Relaxed structures from a DFT study of these cases:
- a 2-atom Ni cluster on hydroxylated α-Al2O3(0001), with 15.3 bridging OH per nm²
- a single Ni adatom on hydroxylated α-Al2O3(0001), with 15.3 bridging OH per nm²
- a 3-atom Ni cluster on hydroxylated α-Al2O3(0001), with 15.3 bridging OH per nm²
- a 4-atom Ni cluster on hydroxylated α-Al2O3(0001), with 15.3 bridging OH per nm²
- a 5-atom Ni cluster on hydroxylated α-Al2O3(0001), with 15.3 bridging OH per nm²
- a 6-atom Ni cluster on hydroxylated α-Al2O3(0001), with 15.3 bridging OH per nm²

They can include metastable forms and reference structures, such as a clean host or a free molecule. Learned potentials proposed many of the starting structures, and made any amorphous part.

A slab (Al49H21Ni6O84, net moment 6 μB), relaxed in r2SCAN+rVV10 with the first 35 atoms held:
160
Lattice="12.5758 0 0 -6.2879 10.891 0 0 0 26" pbc="T T F"
Al 0.001 0 2
Al 8.085 1.556 2
Al 3.594 3.112 2
Al -0.897 4.668 2
Al 7.187 6.224 2
Al 2.696 7.78 2
Al -1.796 9.336 2
O 11.002 0.59 2.137
O 1.299 1.069 2.137
O 3.871 1.453 2.137
O 6.511 2.146 2.137
O 9.383 2.625 2.137
O -0.621 3.009 2.137
O 2.019 3.702 2.137
O 4.892 4.181 2.137
O 7.464 4.565 2.137
O -2.472 5.258 2.137
O 0.401 5.737 2.137
O 2.972 6.121 2.137
O 5.612 6.814 2.137
O -4.091 7.293 2.137
O -1.519 7.677 2.137
O 1.121 8.369 2.137
O 3.994 8.848 2.137
O 6.565 9.233 2.137
O -3.37 9.925 2.137
O -0.498 10.404 2.137
O 2.074 10.788 2.137
Al 5.39 1.038 3.002
Al 0.899 2.594 3.002
Al 8.984 4.149 3.002
Al 4.492 5.705 3.002
Al 0.001 7.261 3.002
Al -4.49 8.817 3.002
Al 3.594 10.373 3.002
Al 2.697 0.521 3.282
Al 10.78 2.076 3.279
Al 6.288 3.63 3.281
Al 1.799 5.187 3.282
Al -2.693 6.743 3.281
Al 5.388 8.298 3.28
Al 0.898 9.853 3.282
O 4.273 0.065 4.283
O 6.789 0.558 4.279
O 9.594 0.933 4.28
O -0.216 1.622 4.276
O 2.302 2.118 4.277
O 5.109 2.488 4.279
O 7.872 3.177 4.283
O 10.382 3.67 4.278
O 0.617 4.045 4.275
O 3.38 4.735 4.283
O 5.892 5.226 4.274
O 8.7 5.601 4.279
O -1.116 6.289 4.283
O 1.398 6.782 4.279
O 4.207 7.16 4.281
O 6.972 7.846 4.278
O -3.092 8.34 4.279
O -0.286 8.709 4.282
O 2.477 9.402 4.282
O 4.99 9.895 4.276
O -4.774 10.265 4.279
Al -0.001 0.002 5.14
Al -0.891 4.665 5.15
Al 7.185 6.222 5.138
Al 8.08 1.555 5.154
Al 3.601 3.113 5.162
Al 2.69 7.777 5.157
Al -1.796 9.335 5.157
Al 5.389 1.042 5.616
Al 0.911 2.597 5.609
Al 8.982 4.142 5.612
Al 4.488 5.702 5.618
Al -0.004 7.259 5.618
Al -4.491 8.822 5.606
Al 3.584 10.381 5.601
O 1.129 0.958 6.445
O 8.362 0.117 6.477
O 11.187 0.481 6.46
O 3.876 1.681 6.467
O 6.703 2.037 6.466
O 9.208 2.509 6.473
O -0.616 3.236 6.45
O 2.211 3.593 6.467
O 4.715 4.076 6.471
O 7.466 4.789 6.463
O -2.29 5.137 6.468
O 0.216 5.628 6.466
O 2.975 6.352 6.47
O 5.8 6.71 6.455
O 8.308 7.197 6.467
O -1.532 7.896 6.477
O 1.305 8.256 6.47
O 3.792 8.762 6.471
O 6.551 9.45 6.459
O -3.186 9.801 6.485
O -0.686 10.294 6.457
Al 2.717 0.527 7.412
Al 10.806 2.079 7.369
Al 6.295 3.627 7.417
Al 1.804 5.183 7.401
Al -2.692 6.721 7.374
Al 5.352 8.304 7.363
Al 0.882 9.847 7.392
Al 0.046 0.036 7.696
Al 8.073 1.57 7.723
Al 3.577 3.133 7.743
Al -0.915 4.676 7.725
Al 7.181 6.228 7.692
Al 2.671 7.797 7.743
Al -1.813 9.366 7.735
H 7.474 8.504 8.489
O -4.736 10.414 8.532
O 6.924 0.455 8.583
O 9.624 1.037 8.603
O -0.411 1.545 8.582
O 2.434 2.002 8.592
O 5.121 2.672 8.582
O 7.68 3.085 8.627
O 10.526 3.537 8.596
O 0.621 4.206 8.565
O 3.17 4.658 8.627
O 6.046 5.14 8.593
O 8.711 5.814 8.578
O -1.3 6.213 8.609
O 1.54 6.661 8.605
H -0.51 6.783 8.609
O 4.225 7.388 8.578
O 6.783 7.812 8.552
O -0.284 8.876 8.555
O 5.166 9.857 8.645
H 4.373 10.421 8.59
O -2.203 10.889 8.615
H 4.833 0.617 8.657
H 0.333 2.166 8.659
H 8.416 3.717 8.687
H 3.92 5.274 8.679
O 2.184 9.28 8.658
O -2.845 8.219 8.758
H 2.787 9.986 8.894
H -2.227 7.722 9.326
H 7.141 0.245 9.492
H 9.763 1.393 9.486
H 2.671 1.72 9.481
H 5.276 2.896 9.5
H -1.695 3.3 9.457
H 0.8 4.407 9.484
H 6.317 4.971 9.501
H 8.785 6.128 9.492
H 1.883 6.416 9.469
H 4.421 7.636 9.499
H -0.084 9.049 9.475
H -4.733 10.538 9.512
Ni 6.765 7.696 10.526
Ni -3.766 8.767 10.555
Ni 5.639 9.674 10.616
Ni -5.119 9.924 11.955
Ni 8.08 7.742 12.45
Ni 5.811 8.295 12.475

A slab (Al49H21Ni6O84, net moment 6 μB), relaxed in PBEsol with the first 35 atoms held:
160
Lattice="12.5758 0 0 -6.2879 10.891 0 0 0 26" pbc="T T F"
Al 0.001 0 2
Al 8.085 1.556 2
Al 3.594 3.112 2
Al -0.897 4.668 2
Al 7.187 6.224 2
Al 2.696 7.78 2
Al -1.796 9.336 2
O 11.002 0.59 2.137
O 1.299 1.069 2.137
O 3.871 1.453 2.137
O 6.511 2.146 2.137
O 9.383 2.625 2.137
O -0.621 3.009 2.137
O 2.019 3.702 2.137
O 4.892 4.181 2.137
O 7.464 4.565 2.137
O -2.472 5.258 2.137
O 0.401 5.737 2.137
O 2.972 6.121 2.137
O 5.612 6.814 2.137
O -4.091 7.293 2.137
O -1.519 7.677 2.137
O 1.121 8.369 2.137
O 3.994 8.848 2.137
O 6.565 9.233 2.137
O -3.37 9.925 2.137
O -0.498 10.404 2.137
O 2.074 10.788 2.137
Al 5.39 1.038 3.002
Al 0.899 2.594 3.002
Al 8.984 4.149 3.002
Al 4.492 5.705 3.002
Al 0.001 7.261 3.002
Al -4.49 8.817 3.002
Al 3.594 10.373 3.002
Al 2.695 0.521 3.292
Al 10.779 2.074 3.294
Al 6.289 3.629 3.295
Al 1.799 5.186 3.294
Al -2.693 6.741 3.29
Al 5.389 8.3 3.291
Al 0.9 9.855 3.292
O 4.278 0.07 4.283
O 6.787 0.556 4.289
O 9.598 0.933 4.289
O -0.218 1.625 4.29
O 2.298 2.112 4.292
O 5.108 2.488 4.294
O 7.869 3.178 4.291
O 10.381 3.67 4.292
O 0.62 4.046 4.292
O 3.378 4.734 4.295
O 5.888 5.225 4.29
O 8.706 5.598 4.288
O -1.113 6.287 4.289
O 1.398 6.778 4.291
O 4.212 7.155 4.292
O 6.966 7.847 4.282
O -3.095 8.337 4.282
O -0.28 8.711 4.284
O 2.477 9.402 4.289
O 4.988 9.893 4.286
O -4.776 10.268 4.287
Al -1.794 9.337 5.144
Al 12.569 0 5.167
Al 8.084 1.554 5.172
Al 3.596 3.11 5.176
Al -0.893 4.665 5.165
Al 7.187 6.225 5.151
Al 2.697 7.778 5.167
Al 5.391 1.036 5.627
Al 0.897 2.593 5.627
Al 8.983 4.144 5.627
Al 4.49 5.701 5.632
Al 0.006 7.259 5.62
Al -4.494 8.828 5.613
Al 3.585 10.377 5.625
O 8.357 0.121 6.487
O 11.184 0.474 6.487
O 1.104 0.957 6.478
O 3.874 1.664 6.5
O 6.696 2.031 6.489
O 9.2 2.518 6.488
O -0.624 3.235 6.481
O 2.209 3.585 6.491
O 4.709 4.07 6.495
O 7.457 4.781 6.474
O -2.28 5.151 6.501
O 0.212 5.633 6.503
O 2.974 6.345 6.489
O 5.797 6.704 6.502
O 8.282 7.181 6.454
O -1.527 7.88 6.458
O 1.308 8.255 6.485
O 3.805 8.743 6.481
O 6.555 9.442 6.476
O -3.169 9.836 6.461
O -0.681 10.291 6.487
Al 2.677 0.522 7.406
Al 10.78 2.07 7.421
Al 6.291 3.619 7.428
Al 1.811 5.18 7.426
Al -2.72 6.741 7.385
Al 5.37 8.306 7.401
Al 0.91 9.848 7.435
Al 7.178 6.205 7.725
Al -1.797 9.324 7.703
Al 12.552 0.023 7.762
Al 8.062 1.572 7.763
Al 3.577 3.126 7.773
Al -0.908 4.669 7.751
Al 2.678 7.8 7.755
H 7.622 8.416 8.437
O -3.009 8.239 8.497
O 6.909 0.44 8.634
O 9.607 1.084 8.6
O 2.435 1.985 8.622
O 5.123 2.636 8.607
O -2.052 3.566 8.645
O 0.632 4.194 8.601
O 8.727 5.767 8.583
O 1.538 6.669 8.635
H -0.468 6.864 8.592
O 4.235 7.323 8.609
O 6.852 7.805 8.644
O -0.272 8.841 8.565
O 5.146 9.769 8.642
O -4.752 10.436 8.553
H 4.901 0.6 8.701
O -0.427 1.553 8.652
H 0.347 2.165 8.674
O 7.667 3.104 8.658
H 8.431 3.73 8.691
O 3.177 4.658 8.667
O 6.045 5.12 8.655
H 3.941 5.281 8.698
O -1.247 6.246 8.706
O 2.284 9.328 8.656
H 3.038 9.963 8.676
O -2.162 10.861 8.715
H 7.235 0.138 9.498
H 9.777 1.331 9.52
H 2.678 1.691 9.517
H 5.291 2.881 9.528
H -1.667 3.268 9.486
H 0.804 4.432 9.523
H 6.46 4.837 9.489
H 8.834 6.083 9.525
H 1.897 6.4 9.497
H 4.361 7.633 9.519
H -2.916 8.074 9.484
H -0.252 8.956 9.538
H 5.514 9.541 9.519
H -4.563 10.322 9.52
Ni 7.344 7.89 10.543
Ni -2.494 10.096 10.505
Ni -1.75 6.728 10.564
Ni -3.577 7.061 11.777
Ni -4.087 9.305 11.815
Ni -1.814 8.521 11.892

A slab (Al49H21Ni6O84, net moment 6 μB), relaxed in rev-vdW-DF2 with the first 35 atoms held:
160
Lattice="12.5758 0 0 -6.2879 10.891 0 0 0 26" pbc="T T F"
Al 0.001 0 2
Al 8.085 1.556 2
Al 3.594 3.112 2
Al -0.897 4.668 2
Al 7.187 6.224 2
Al 2.696 7.78 2
Al -1.796 9.336 2
O 11.002 0.59 2.137
O 1.299 1.069 2.137
O 3.871 1.453 2.137
O 6.511 2.146 2.137
O 9.383 2.625 2.137
O -0.621 3.009 2.137
O 2.019 3.702 2.137
O 4.892 4.181 2.137
O 7.464 4.565 2.137
O -2.472 5.258 2.137
O 0.401 5.737 2.137
O 2.972 6.121 2.137
O 5.612 6.814 2.137
O -4.091 7.293 2.137
O -1.519 7.677 2.137
O 1.121 8.369 2.137
O 3.994 8.848 2.137
O 6.565 9.233 2.137
O -3.37 9.925 2.137
O -0.498 10.404 2.137
O 2.074 10.788 2.137
Al 5.39 1.038 3.002
Al 0.899 2.594 3.002
Al 8.984 4.149 3.002
Al 4.492 5.705 3.002
Al 0.001 7.261 3.002
Al -4.49 8.817 3.002
Al 3.594 10.373 3.002
Al 2.695 0.521 3.3
Al 10.779 2.074 3.302
Al 6.289 3.63 3.304
Al 1.799 5.186 3.302
Al -2.693 6.741 3.298
Al 5.389 8.299 3.3
Al 0.9 9.855 3.3
O 4.276 0.068 4.295
O 6.788 0.556 4.3
O 9.597 0.935 4.299
O -0.219 1.624 4.299
O 2.3 2.112 4.301
O 5.107 2.489 4.303
O 7.867 3.177 4.301
O 10.382 3.67 4.301
O 0.619 4.046 4.302
O 3.377 4.733 4.304
O 5.89 5.225 4.3
O 8.705 5.6 4.298
O -1.113 6.286 4.298
O 1.4 6.778 4.3
O 4.211 7.156 4.302
O 6.965 7.846 4.292
O -3.093 8.338 4.292
O -0.28 8.713 4.294
O 2.477 9.401 4.299
O 4.99 9.893 4.296
O -4.776 10.269 4.297
Al 12.57 0 5.179
Al 8.084 1.554 5.187
Al 3.595 3.111 5.189
Al -0.895 4.665 5.179
Al 7.188 6.225 5.167
Al 2.697 7.778 5.182
Al -1.793 9.336 5.161
Al 5.39 1.037 5.644
Al 0.897 2.594 5.643
Al 8.982 4.144 5.643
Al 4.49 5.702 5.648
Al 0.007 7.258 5.636
Al -4.495 8.827 5.63
Al 3.585 10.377 5.642
O 8.356 0.119 6.508
O 11.183 0.478 6.505
O 1.107 0.958 6.496
O 3.871 1.662 6.521
O 6.694 2.033 6.511
O 9.201 2.518 6.509
O -0.626 3.231 6.503
O 2.207 3.586 6.511
O 4.711 4.07 6.515
O 7.455 4.781 6.495
O -2.28 5.151 6.517
O 0.215 5.633 6.522
O 2.974 6.341 6.511
O 5.796 6.706 6.522
O 8.285 7.184 6.477
O -1.524 7.88 6.48
O 1.309 8.257 6.503
O 3.807 8.743 6.502
O 6.555 9.442 6.498
O -3.173 9.834 6.486
O -0.681 10.294 6.509
Al 2.676 0.52 7.431
Al 10.778 2.071 7.449
Al -2.716 6.741 7.41
Al 5.372 8.305 7.429
Al 6.291 3.621 7.454
Al 1.811 5.179 7.453
Al 0.909 9.847 7.458
Al -1.797 9.327 7.734
Al 12.55 0.023 7.781
Al 8.061 1.572 7.79
Al 3.577 3.124 7.797
Al -0.907 4.668 7.776
Al 7.177 6.21 7.753
Al 2.678 7.797 7.781
O -2.996 8.234 8.541
H 7.611 8.422 8.503
O 9.606 1.088 8.633
O 5.121 2.638 8.639
O 0.631 4.194 8.632
O 8.727 5.763 8.605
H -0.476 6.854 8.635
O 4.235 7.322 8.639
O -0.27 8.844 8.594
O -4.757 10.426 8.581
O 6.909 0.442 8.664
H 4.888 0.598 8.741
O -0.425 1.548 8.683
O 2.431 1.988 8.651
H 0.341 2.163 8.719
O 7.667 3.102 8.689
O -2.057 3.572 8.672
H 8.427 3.726 8.733
O 3.177 4.653 8.698
O 6.041 5.126 8.682
H 3.94 5.273 8.743
O -1.25 6.236 8.734
O 1.535 6.671 8.663
O 6.85 7.801 8.686
O 2.284 9.323 8.687
O 5.137 9.776 8.664
H 3.039 9.952 8.72
O -2.168 10.858 8.748
H 7.22 0.162 9.541
H -1.713 3.303 9.539
H 6.423 4.857 9.535
H 1.861 6.424 9.543
H -2.871 8.057 9.515
H 9.772 1.318 9.558
H 2.663 1.729 9.559
H 5.285 2.866 9.565
H 0.8 4.413 9.56
H 8.835 6.042 9.55
H 4.355 7.599 9.56
H -0.209 8.965 9.56
H 5.461 9.571 9.56
H -4.595 10.398 9.553
Ni -1.745 6.66 10.65
Ni 7.287 7.862 10.649
Ni -2.531 10.137 10.6
Ni -3.608 7.008 11.865
Ni -1.853 8.502 11.95
Ni -4.14 9.31 11.928

A slab (Al49H21Ni6O84, net moment 6 μB), relaxed in PBEsol with the first 35 atoms held:
160
Lattice="12.5758 0 0 -6.2879 10.891 0 0 0 26" pbc="T T F"
Al 0.001 0 2
Al 8.085 1.556 2
Al 3.594 3.112 2
Al -0.897 4.668 2
Al 7.187 6.224 2
Al 2.696 7.78 2
Al -1.796 9.336 2
O 11.002 0.59 2.137
O 1.299 1.069 2.137
O 3.871 1.453 2.137
O 6.511 2.146 2.137
O 9.383 2.625 2.137
O -0.621 3.009 2.137
O 2.019 3.702 2.137
O 4.892 4.181 2.137
O 7.464 4.565 2.137
O -2.472 5.258 2.137
O 0.401 5.737 2.137
O 2.972 6.121 2.137
O 5.612 6.814 2.137
O -4.091 7.293 2.137
O -1.519 7.677 2.137
O 1.121 8.369 2.137
O 3.994 8.848 2.137
O 6.565 9.233 2.137
O -3.37 9.925 2.137
O -0.498 10.404 2.137
O 2.074 10.788 2.137
Al 5.39 1.038 3.002
Al 0.899 2.594 3.002
Al 8.984 4.149 3.002
Al 4.492 5.705 3.002
Al 0.001 7.261 3.002
Al -4.49 8.817 3.002
Al 3.594 10.373 3.002
Al 2.696 0.521 3.293
Al 10.78 2.074 3.29
Al 6.288 3.63 3.294
Al 1.799 5.186 3.293
Al -2.694 6.743 3.292
Al 5.389 8.298 3.292
Al 0.9 9.855 3.293
O 4.273 0.067 4.295
O 6.784 0.558 4.289
O 9.596 0.934 4.284
O -0.218 1.622 4.281
O 2.3 2.112 4.287
O 5.107 2.488 4.293
O 7.867 3.181 4.291
O 10.379 3.67 4.284
O 0.62 4.043 4.284
O 3.378 4.735 4.293
O 5.889 5.224 4.291
O 8.702 5.604 4.291
O -1.116 6.291 4.292
O 1.398 6.78 4.287
O 4.213 7.154 4.29
O 6.972 7.844 4.287
O -3.091 8.338 4.294
O -0.281 8.711 4.292
O 2.475 9.402 4.287
O 4.988 9.891 4.28
O -4.768 10.264 4.292
Al 8.085 1.554 5.169
Al 3.594 3.112 5.176
Al -0.892 4.661 5.158
Al 7.184 6.224 5.159
Al 2.696 7.778 5.165
Al -1.791 9.337 5.165
Al 6.281 10.888 5.16
Al 5.391 1.044 5.628
Al 0.897 2.59 5.62
Al 8.978 4.14 5.619
Al 4.49 5.701 5.632
Al 0.005 7.257 5.625
Al -4.493 8.828 5.621
Al 3.585 10.377 5.62
O 8.359 0.128 6.477
O 11.184 0.474 6.471
O 1.104 0.951 6.457
O 3.868 1.665 6.498
O 6.696 2.041 6.49
O 9.2 2.517 6.479
O -0.625 3.229 6.47
O 2.209 3.583 6.483
O 4.708 4.072 6.497
O 7.468 4.798 6.483
O -2.287 5.136 6.48
O 0.217 5.621 6.478
O 2.971 6.344 6.486
O 5.803 6.707 6.496
O 8.305 7.206 6.495
O -1.522 7.896 6.492
O 1.304 8.259 6.485
O 3.797 8.742 6.473
O 6.544 9.437 6.462
O -3.163 9.806 6.514
O -0.679 10.303 6.496
Al 2.667 0.522 7.401
Al 10.784 2.064 7.41
Al 6.291 3.634 7.43
Al 1.804 5.175 7.411
Al -2.69 6.709 7.361
Al 5.352 8.305 7.401
Al 0.926 9.865 7.427
Al 12.549 0.013 7.745
Al -0.913 4.66 7.744
Al 7.182 6.235 7.74
Al 8.071 1.589 7.758
Al 3.565 3.119 7.777
Al 2.663 7.797 7.754
Al -1.771 9.36 7.75
H 7.463 8.548 8.518
O -4.748 10.369 8.508
O 6.931 0.46 8.634
O 9.614 1.085 8.586
O -0.418 1.546 8.631
O 2.4 1.98 8.604
O 5.12 2.642 8.608
O 10.513 3.554 8.626
O 0.63 4.186 8.585
O 8.734 5.813 8.609
O -1.251 6.224 8.634
H -0.404 6.744 8.603
O 1.518 6.663 8.628
O 4.213 7.316 8.606
O -0.232 8.888 8.593
O 2.295 9.335 8.649
O 5.13 9.777 8.629
O 4.134 0.023 8.708
H 4.887 0.676 8.656
H 0.356 2.158 8.656
O 7.671 3.118 8.657
H 8.442 3.733 8.695
O 3.166 4.657 8.663
O 6.048 5.132 8.652
H 3.929 5.282 8.696
O 6.798 7.81 8.651
H 3.073 9.944 8.668
O -2.753 8.173 8.791
H -2.037 7.576 9.176
H 7.297 0.17 9.486
H 9.812 1.298 9.508
H 2.553 1.67 9.524
H 5.276 2.877 9.534
H -1.689 3.269 9.475
H 0.805 4.411 9.509
H 6.448 4.846 9.491
H 8.806 6.197 9.511
H 1.894 6.377 9.477
H 4.356 7.648 9.509
H -0.13 9.117 9.53
H 5.511 9.575 9.521
H -4.616 10.426 9.513
Ni 6.938 8.065 10.632
Ni -3.372 8.492 10.633
Ni -2.705 10.69 10.605
Ni -4.72 9.99 11.62
Ni -4.402 7.915 12.558
Ni -2.69 9.48 12.562

A slab (Al49H21Ni6O84, net moment 6 μB), relaxed in rev-vdW-DF2 with the first 35 atoms held:
160
Lattice="12.5758 0 0 -6.2879 10.891 0 0 0 26" pbc="T T F"
Al 0.001 0 2
Al 8.085 1.556 2
Al 3.594 3.112 2
Al -0.897 4.668 2
Al 7.187 6.224 2
Al 2.696 7.78 2
Al -1.796 9.336 2
O 11.002 0.59 2.137
O 1.299 1.069 2.137
O 3.871 1.453 2.137
O 6.511 2.146 2.137
O 9.383 2.625 2.137
O -0.621 3.009 2.137
O 2.019 3.702 2.137
O 4.892 4.181 2.137
O 7.464 4.565 2.137
O -2.472 5.258 2.137
O 0.401 5.737 2.137
O 2.972 6.121 2.137
O 5.612 6.814 2.137
O -4.091 7.293 2.137
O -1.519 7.677 2.137
O 1.121 8.369 2.137
O 3.994 8.848 2.137
O 6.565 9.233 2.137
O -3.37 9.925 2.137
O -0.498 10.404 2.137
O 2.074 10.788 2.137
Al 5.39 1.038 3.002
Al 0.899 2.594 3.002
Al 8.984 4.149 3.002
Al 4.492 5.705 3.002
Al 0.001 7.261 3.002
Al -4.49 8.817 3.002
Al 3.594 10.373 3.002
Al 2.696 0.521 3.301
Al 10.78 2.074 3.298
Al 6.288 3.63 3.303
Al 1.799 5.186 3.301
Al -2.694 6.742 3.3
Al 5.389 8.298 3.3
Al 0.9 9.855 3.301
O 4.272 0.066 4.305
O 6.786 0.558 4.299
O 9.596 0.935 4.294
O -0.219 1.622 4.291
O 2.301 2.113 4.297
O 5.106 2.49 4.303
O 7.866 3.18 4.301
O 10.381 3.669 4.293
O 0.619 4.045 4.295
O 3.377 4.734 4.302
O 5.891 5.224 4.301
O 8.701 5.605 4.302
O -1.117 6.291 4.302
O 1.4 6.78 4.297
O 4.212 7.156 4.301
O 6.971 7.843 4.298
O -3.09 8.338 4.304
O -0.282 8.713 4.302
O 2.475 9.401 4.297
O 4.99 9.892 4.29
O -4.769 10.266 4.302
Al 12.569 -0.001 5.173
Al 8.085 1.554 5.184
Al 3.594 3.113 5.189
Al -0.893 4.662 5.173
Al 7.184 6.223 5.174
Al 2.697 7.779 5.18
Al -1.79 9.337 5.179
Al 5.391 1.044 5.645
Al 0.897 2.592 5.637
Al 8.978 4.14 5.636
Al 4.49 5.703 5.648
Al 0.006 7.257 5.641
Al -4.493 8.829 5.637
Al 3.586 10.377 5.636
O 8.358 0.125 6.499
O 11.184 0.478 6.49
O 1.108 0.954 6.478
O 3.869 1.665 6.518
O 6.695 2.043 6.51
O 9.201 2.518 6.502
O -0.625 3.228 6.494
O 2.208 3.587 6.502
O 4.71 4.074 6.516
O 7.466 4.797 6.505
O -2.287 5.138 6.497
O 0.22 5.623 6.499
O 2.971 6.343 6.507
O 5.802 6.709 6.516
O 8.306 7.207 6.517
O -1.522 7.896 6.512
O 1.303 8.26 6.505
O 3.799 8.743 6.494
O 6.547 9.438 6.485
O -3.168 9.808 6.534
O -0.679 10.304 6.516
Al 2.67 0.525 7.428
Al 10.784 2.064 7.44
Al 1.805 5.176 7.44
Al -2.689 6.71 7.387
Al 5.356 8.306 7.428
Al 6.292 3.635 7.457
Al 0.924 9.863 7.452
Al 12.551 0.014 7.767
Al 8.07 1.588 7.786
Al 3.568 3.123 7.801
Al -0.912 4.661 7.771
Al 7.181 6.236 7.769
Al 2.666 7.797 7.78
Al -1.778 9.362 7.775
O -4.747 10.379 8.545
O 9.612 1.087 8.618
O 2.404 1.988 8.633
O 5.119 2.647 8.638
O 0.63 4.19 8.618
O 8.733 5.805 8.632
H -0.425 6.753 8.644
O 4.215 7.319 8.635
H 7.478 8.524 8.565
O -0.239 8.887 8.623
O 4.129 0.02 8.738
O 6.925 0.462 8.662
H 4.884 0.664 8.688
O -0.416 1.541 8.665
H 0.351 2.156 8.703
O 7.672 3.115 8.687
O 10.511 3.559 8.655
H 8.437 3.732 8.735
O 3.169 4.656 8.693
O 6.043 5.137 8.679
H 3.929 5.279 8.739
O -1.259 6.22 8.662
O 1.519 6.669 8.658
O 6.8 7.806 8.688
O 2.293 9.331 8.681
O 5.127 9.783 8.651
H 3.065 9.941 8.712
O -2.776 8.186 8.816
H -2.069 7.617 9.233
H 7.253 0.2 9.537
H 9.807 1.279 9.546
H -1.728 3.301 9.528
H 0.802 4.396 9.548
H 6.403 4.874 9.543
H 8.824 6.137 9.547
H 1.861 6.408 9.528
H 4.35 7.62 9.549
H -4.63 10.457 9.539
H 2.554 1.715 9.561
H 5.274 2.863 9.569
H -0.119 9.094 9.563
H 5.467 9.599 9.557
Ni 6.914 8.052 10.722
Ni -3.368 8.484 10.716
Ni -2.671 10.703 10.695
Ni -4.716 10.001 11.714
Ni -4.397 7.891 12.662
Ni -2.657 9.466 12.666
